Relaxed point defects in Bi2Mg4O9 (P-3c1)

Each is one defect in a periodic cell, named by the atoms that it adds and removes. Nearby atoms may have rearranged, and its site needn't be the most stable one. Unless it was free, the lattice is the bulk crystal's, which may come from another functional.

One interstitial Mg atom (Bi16Mg33O72, atomic moments summing to 1.7 μB), loosely relaxed in r2SCAN:
121
Lattice="10.5745 0 0 5.2872 9.1578 0 0 0 14.2295" pbc="T T T"
Mg 10.558 3.026 0.223
Mg 7.903 7.643 0.232
Mg 13.257 7.609 0.243
O 3.265 0.119 1.21
O 8.677 0.155 1.192
O 1.065 1.594 1.2
O 6.344 1.777 1.217
O 3.685 2.808 1.208
O 8.769 2.867 1.205
O 6.019 4.588 1.231
O 11.138 4.658 1.206
O 3.793 6.2 1.186
O 8.981 6.207 1.2
O 11.512 7.261 1.195
O 6.122 7.427 1.204
Bi 10.592 9.06 1.839
Bi 13.142 4.591 1.87
Bi 7.99 4.601 1.987
Bi 5.301 9.156 2.004
Mg 5.292 3.029 2.415
Mg 2.67 1.489 2.699
Mg 7.946 1.507 2.689
Mg 5.258 6.115 2.693
Mg 10.599 6.103 2.7
O 6.892 0.004 3.581
O 9.796 1.359 3.565
O 4.558 1.528 3.607
O 1.877 3.182 3.585
O 7.032 3.198 3.556
O 4.352 4.456 3.582
O 9.491 4.554 3.574
O 7.148 5.921 3.556
O 12.464 5.932 3.583
O 4.503 7.796 3.568
O 9.783 7.8 3.568
O 6.865 9.147 3.572
Mg 10.597 3.031 4.464
Mg 7.95 7.633 4.458
Mg 13.222 7.63 4.469
Mg 5.275 3.046 4.872
Bi 5.313 0.004 5.056
Bi 2.651 4.56 5.076
Bi 7.936 4.58 5.13
Bi 5.298 9.145 5.126
O 11.407 1.696 5.943
O 8.983 2.986 5.918
O 11.331 4.429 5.921
O 8.769 6.286 5.926
O 14.07 6.258 5.92
O 6.369 7.569 5.928
O 11.646 7.599 5.933
O 8.708 9.036 5.914
O 13.986 9.008 5.948
O 6.096 1.66 6.056
O 3.689 3.062 6.081
O 6.096 4.433 6.059
Mg 2.65 1.517 6.897
Mg 7.938 1.503 6.901
Mg 5.293 6.108 6.901
Mg 10.597 6.104 6.854
Mg 10.583 3.047 7.341
Mg 7.946 7.634 7.336
Mg 13.227 7.616 7.337
Mg 5.293 3.039 7.516
O 1.903 0.125 8.303
O 7.217 0.112 8.325
O 9.52 1.569 8.306
O 1.799 2.847 8.325
O 7.122 2.851 8.345
O 9.839 4.715 8.285
O 12.156 6.147 8.294
O 6.878 6.171 8.31
O 4.463 7.442 8.306
O 9.753 7.426 8.295
O 4.212 1.559 8.355
O 4.559 4.723 8.355
Bi 7.948 4.591 9.09
Bi 13.21 4.568 9.091
Bi 10.595 9.129 9.087
Bi 5.294 9.151 9.108
Mg 2.647 1.5 9.789
Mg 7.952 1.523 9.786
Mg 5.286 6.11 9.786
Mg 10.585 6.093 9.769
O 6.088 1.335 10.646
O 6.374 4.585 10.644
O 0.792 1.357 10.676
O 3.43 3.203 10.651
O 8.743 3.226 10.651
O 11.645 4.564 10.664
O 13.998 5.936 10.659
O 8.729 5.953 10.666
O 6.074 7.789 10.673
O 11.379 7.772 10.671
O 9.012 9.12 10.659
O 14.289 9.152 10.679
Mg 5.303 3.04 11.429
Mg 10.584 3.045 11.561
Mg 7.926 7.627 11.569
Mg 13.227 7.616 11.571
Bi 10.571 0.001 12.226
Bi 2.653 4.567 12.198
Bi 7.948 4.58 12.197
Bi 10.577 9.128 12.199
O 6.896 2.97 12.94
O 4.436 1.683 12.963
O 9.745 1.711 13.04
O 9.823 4.431 13.03
O 4.574 4.461 12.965
O 12.409 6.258 13.041
O 14.796 7.588 13.034
O 7.175 9.009 13.031
O 12.187 3.007 13.076
O 7.101 6.257 13.062
O 9.516 7.585 13.07
O 12.438 9.021 13.094
Mg 2.663 1.495 14.024
Mg 7.929 1.546 14.011
Mg 5.28 6.106 13.999
Mg 10.583 6.074 14.008
Mg 5.313 3.03 14.151
